Relaxed structures from a DFT study of interstitial O in amorphous Ga-Zn oxide (Ga:Zn = 1:2)

They can include metastable forms and reference structures, such as a clean host or a free molecule. Learned potentials proposed many of the starting structures, and made any amorphous part.

A periodic cell (Ga24O84Zn48), relaxed in r2SCAN:
156
Lattice="12.5606 0 0 0 12.5606 0 0 0 12.5606" pbc="T T T"
Zn 10.958 9.134 0.012
O 4.547 5.902 0.156
Zn 5.306 0.192 0.271
Zn 7.956 7.385 0.341
Zn 3.936 9.97 0.36
Zn 1.423 4.126 0.536
O 2.08 10.705 0.453
O 12.145 3.762 0.694
Ga 5.978 4.868 0.735
O 9.533 8.219 1.047
Ga 8.199 11.619 0.952
O 0.319 0.357 1.124
O 6.968 0.404 1.162
Zn 1.061 9.273 1.312
O 3.887 0.853 1.378
Ga 3.657 2.623 1.477
Zn 3.025 6.342 1.529
Ga 11.415 11.77 1.485
O 11.722 9.936 1.607
O 6.905 6.188 1.686
O 3.804 8.09 1.697
Zn 2.334 12.235 1.675
Zn 0.079 2.112 1.776
O 7.314 10.222 1.759
O 9.665 12.139 1.932
O 5.137 3.729 1.957
Zn 5.684 7.754 2.02
O 4.226 10.718 2.174
O 2.022 2.959 2.346
Zn 11.215 4.514 2.262
Zn 10.389 7.319 2.424
Ga 5.883 10.523 2.868
Zn 6.749 0.83 2.995
O 11.299 2.672 3
O 1.231 8.688 3.119
Zn 3.128 9.241 3.15
Zn 8.274 9.204 3.058
O 9.397 4.685 3.217
O 2.401 5.588 3.176
O 11.706 6.214 3.164
Zn 7.882 5.911 3.411
Zn 12.046 9.64 3.507
O 7.229 2.523 3.59
Zn 9.285 2.784 3.623
O 6.103 8.816 3.639
O 11.821 11.675 3.57
O 2.242 12.305 3.625
Ga 5.811 3.654 3.775
Zn 0.966 6.843 3.819
O 8.906 7.552 3.756
Ga 2.566 3.893 3.916
Zn 9.879 12.021 4.028
O 6.047 11.931 4.078
O 4.207 3.106 4.484
O 6.456 5.211 4.537
O 8.713 10.516 4.463
Zn 3.913 11.84 4.487
Ga 0.729 12.143 4.597
O 9.491 1.221 4.721
Zn 12.126 2.633 4.697
Zn 10.378 5.611 4.74
O 3.574 9.896 4.896
O 11.266 8.979 5.058
O 1.409 3.503 5.277
Zn 5.092 8.765 5.386
Zn 9.396 8.548 5.492
O 0.265 1.075 5.569
O 11.275 4.111 5.589
Zn 7.264 11.091 5.604
O 1.016 6.779 5.729
O 4.412 6.997 5.685
Zn 8.114 1.436 5.917
O 0.955 10.803 5.924
Zn 0.452 5.005 6.11
Ga 5.798 5.944 6.116
O 4.27 0.032 6.226
Zn 4.758 1.933 6.154
O 9.856 6.718 6.232
Zn 2.402 9.71 6.43
Ga 11.925 10.005 6.398
Zn 1.745 1.934 6.622
O 6.609 2.296 6.552
Zn 2.715 6.87 6.628
O 5.865 10.114 6.673
O 10.931 11.557 6.656
O 8.62 4.332 7.089
O 8.715 9.492 7.085
O 8.101 12.337 7.093
Zn 11.643 0.721 7.203
O 6.981 7.003 7.153
O 3.378 2.439 7.404
Zn 10.531 3.858 7.355
O 5.396 4.614 7.371
Zn 11.342 7.064 7.534
Ga 4.879 11.489 7.534
Ga 8.609 6.129 7.604
Ga 9.402 11.11 7.571
O 2.971 8.509 7.687
Ga 7.026 3.667 7.824
O 12.091 5.245 7.892
O 2.467 5.264 7.865
O 11.896 8.899 7.866
Zn 7.051 9.043 7.904
O 0.803 0.984 8.14
O 10.525 2.072 8.075
Ga 3.792 4.034 8.157
Zn 7.456 0.682 8.799
O 9.831 6.743 8.832
O 3.53 11.465 8.92
O 6.074 11.911 8.924
Ga 0.989 5.312 9.016
Zn 1.691 12.095 9.126
O 7.346 5.248 9.185
O 7.123 2.526 9.265
Zn 6.198 6.778 9.276
O 10.204 10.96 9.258
Zn 2.984 7.924 9.461
Ga 11.606 9.714 9.491
Zn 0.598 2.165 9.628
O 6.567 8.648 9.676
O 1.284 6.941 9.839
Ga 10.027 2.048 9.869
O 0.614 10.605 9.888
O 4.042 3.617 9.953
O 4.417 6.588 10.093
O 8.904 0.649 10.197
O 0.875 3.955 10.244
Ga 4.766 11.986 10.22
Zn 5.778 2.786 10.589
O 9.684 3.731 10.558
Ga 10.152 6.905 10.599
O 1.702 0.765 10.742
O 10.699 8.682 10.729
O 11.608 1.868 10.84
Ga 8.121 4.665 10.759
Ga 9.662 11.686 10.876
Zn 3.081 2.045 10.954
O 4.841 1.099 11.059
Zn 3.474 5.013 11.225
Zn 6.756 9.769 11.241
O 3.362 8.763 11.311
Zn 1.62 9.829 11.29
Zn 11.563 3.96 11.358
O 11.56 5.968 11.361
O 8.658 6.289 11.498
Ga 0.618 6.819 11.556
Zn 0.037 0.325 11.673
Ga 4.704 7.518 11.697
O 5.201 11.031 11.746
O 8.303 10.872 11.811
O 6.731 4.015 11.857
O 11.114 11.603 12.027
O 0.433 8.485 12.241
O 3.079 3.325 12.425
O 1.922 5.884 12.475
O 6.189 8.269 12.511
